Relaxed structures: P212121 As2O5(100) on F-43m ZnS(100)

2 cells of As2O5(100) on 10 of ZnS(100), with [011] along [02-1]; the film is strained by +0.2% and −1.9% in the plane and +0.8% along its normal. The learned potential PET-MAD placed the film on the substrate, for up to three pairs of terminations. DFT then relaxed up to 6 Å on each side of the interface, with the rest of the substrate held and the rest of the film rigid, and the same atoms of each slab alone.

The strained slab of P212121 As2O5(100) alone (64 As and 160 O atoms), relaxed in r2SCAN+rVV10:
224
Lattice="-3.7975 11.3925 0 -11.3925 -3.7975 0 0 0 33.6" pbc="T T F"
O -6.249 3.591 6.786
O -13.843 7.391 6.793
As -1.605 2.671 6.963
As -9.199 6.466 6.961
O -1.135 1.038 7.5
O -8.73 4.833 7.497
O -3.208 2.71 7.801
O -10.802 6.506 7.8
As -10.902 -3.288 7.94
As -7.104 4.304 7.934
O -12.071 -0.122 8.106
O -8.273 7.473 8.103
O -10.176 -1.782 8.441
O -6.382 5.811 8.437
O -4.952 0.778 8.946
O -12.541 4.57 8.945
O -6.181 -1.489 9.04
O -6.306 1.275 8.962
O -13.896 5.07 8.965
O -2.382 6.116 9.038
As -3.867 2.14 9.264
O -7.583 3.44 9.344
As -11.459 5.936 9.263
O -3.786 11.038 9.349
As -10.95 -0.504 9.424
As -7.155 7.09 9.423
O -4.969 3.267 9.85
O -12.564 7.06 9.851
O -9.281 -0.334 10.043
O -5.489 7.267 10.045
O -11.264 1.155 10.059
O -7.464 8.749 10.059
O -2.707 1.525 10.319
As -12.934 1.73 10.264
O -10.299 5.323 10.32
As -9.136 9.317 10.266
As -6.545 2.399 10.418
As -14.141 6.195 10.418
O -11.684 -1.498 10.605
O -7.887 6.095 10.603
O -2.34 4.021 10.661
O -9.939 7.812 10.663
O -8.207 1.936 11.099
O -4.414 9.538 11.1
As -8.781 0.402 11.503
O -5.635 1.312 11.512
O -13.227 5.108 11.511
As -4.987 8.004 11.503
As -1.795 2.611 11.582
O -6.442 3.731 11.628
As -9.388 6.406 11.585
O -14.039 7.528 11.627
O -4.997 -1.198 11.708
O -12.589 2.606 11.706
O -7.508 -0.646 11.898
O -3.715 6.955 11.9
O -1.456 0.995 12.382
O -9.052 4.789 12.385
O -3.344 2.777 12.512
O -10.939 6.574 12.512
O -9.966 0.675 12.648
O -6.171 8.276 12.65
As -5.979 -0.005 12.687
As -13.574 3.793 12.687
As -11.254 -3.233 12.787
O -12.363 -0.21 12.834
As -7.456 4.362 12.787
O -8.568 7.386 12.838
O -10.28 -1.87 13.074
O -6.481 5.724 13.075
O -4.424 0.358 13.544
O -12.019 4.156 13.544
O -7.017 1.045 13.743
O -3.219 8.64 13.743
O -6.262 -1.387 13.92
As -10.927 -0.401 13.869
As -3.868 1.936 13.867
As -11.463 5.733 13.867
O -2.465 6.208 13.92
As -7.13 7.194 13.869
O -7.76 3.415 14.12
O -3.962 11.01 14.12
O -5.185 2.943 14.276
O -12.78 6.741 14.276
O -11.294 1.202 14.669
O -7.497 8.797 14.669
O -9.361 -0.519 14.831
O -5.564 7.076 14.831
O -2.72 1.555 15.034
O -10.315 5.352 15.034
As -12.879 1.686 15.076
As -6.692 2.237 15.054
As -14.287 6.035 15.054
As -9.081 9.281 15.076
O -11.73 -1.369 15.154
O -7.933 6.226 15.154
O -2.451 4.104 15.389
O -10.046 7.902 15.389
O -8.274 1.874 15.88
O -4.477 9.469 15.88
O -5.675 1.177 16.077
O -13.27 4.974 16.077
As -8.829 0.295 16.204
As -1.772 2.622 16.211
As -9.367 6.419 16.211
As -5.031 7.89 16.204
O -6.438 3.606 16.258
O -14.033 7.404 16.258
O -4.943 -1.199 16.453
O -12.538 2.598 16.453
O -7.513 -0.716 16.612
O -3.715 6.879 16.612
O -1.406 1.017 17.011
O -9.001 4.814 17.011
O -3.34 2.756 17.167
O -10.935 6.553 17.167
As -11.216 -3.267 17.416
As -6.003 -0.013 17.388
O -9.974 0.676 17.373
As -13.598 3.784 17.388
As -7.418 4.328 17.416
O -6.177 8.271 17.373
O -12.371 -0.199 17.496
O -8.574 7.396 17.496
O -10.25 -1.889 17.726
O -6.452 5.706 17.726
O -4.424 0.358 18.215
O -12.019 4.156 18.215
O -7.017 1.045 18.413
O -3.219 8.64 18.413
As -10.927 -0.401 18.539
As -3.868 1.936 18.538
As -11.463 5.733 18.538
As -7.13 7.194 18.539
O -6.262 -1.387 18.59
O -2.465 6.208 18.59
O -7.76 3.415 18.791
O -3.962 11.01 18.791
O -5.185 2.943 18.946
O -12.78 6.741 18.946
O -11.294 1.202 19.339
O -7.497 8.797 19.339
O -9.361 -0.519 19.501
O -5.564 7.076 19.501
O -2.72 1.555 19.704
As -12.879 1.686 19.747
As -6.692 2.237 19.724
O -10.315 5.352 19.704
As -14.287 6.035 19.724
As -9.081 9.281 19.747
O -11.73 -1.369 19.824
O -7.933 6.226 19.824
O -2.451 4.104 20.059
O -10.046 7.902 20.059
O -8.274 1.874 20.55
O -4.477 9.469 20.55
O -5.687 1.184 20.747
O -13.282 4.982 20.747
As -8.783 0.286 20.835
As -4.986 7.881 20.835
As -1.775 2.635 20.907
As -9.37 6.432 20.907
O -6.417 3.642 20.976
O -14.012 7.44 20.976
O -4.918 -1.2 21.112
O -12.513 2.598 21.112
O -7.483 -0.742 21.227
O -3.686 6.853 21.227
O -1.364 1.026 21.708
O -8.959 4.823 21.708
O -3.306 2.708 21.922
O -10.901 6.506 21.922
As -5.985 -0.043 22.021
O -9.885 0.714 22.007
As -13.58 3.754 22.021
O -6.088 8.309 22.007
As -11.159 -3.169 22.112
O -12.313 -0.093 22.077
As -7.362 4.426 22.112
O -8.515 7.502 22.077
O -10.285 -1.782 22.516
O -6.488 5.812 22.516
O -4.531 0.362 22.943
O -12.127 4.16 22.943
O -7.134 0.982 23.001
O -3.336 8.577 23.001
As -10.908 -0.173 23.191
As -7.11 7.422 23.191
O -6.308 -1.401 23.307
O -2.51 6.194 23.307
As -3.8 1.899 23.356
As -11.395 5.697 23.356
O -5.256 2.9 23.58
O -7.649 3.58 23.573
O -12.851 6.697 23.58
O -3.851 11.175 23.573
O -11.161 1.603 23.766
O -7.363 9.198 23.766
As -6.772 2.149 24.194
As -14.367 5.946 24.194
O -9.463 -0.391 24.285
O -5.665 7.204 24.285
As -12.722 1.816 24.355
As -8.925 9.411 24.355
O -2.833 1.556 24.588
O -1.782 3.923 24.629
O -10.428 5.354 24.588
O -9.377 7.721 24.629
O -11.957 -0.641 24.653
O -8.16 6.954 24.653
O -8.261 1.999 25.174
O -4.464 9.594 25.174
O -5.796 1.466 25.508
O -13.391 5.264 25.508
As -9.033 0.511 25.686
As -5.236 8.106 25.686
O -5.057 -1.131 25.824
O -12.652 2.667 25.824
O -7.63 -0.478 26.088
O -3.833 7.117 26.088
As -6.051 0.126 26.663
As -13.646 3.923 26.663
O -10.089 0.78 26.858
O -6.292 8.375 26.858
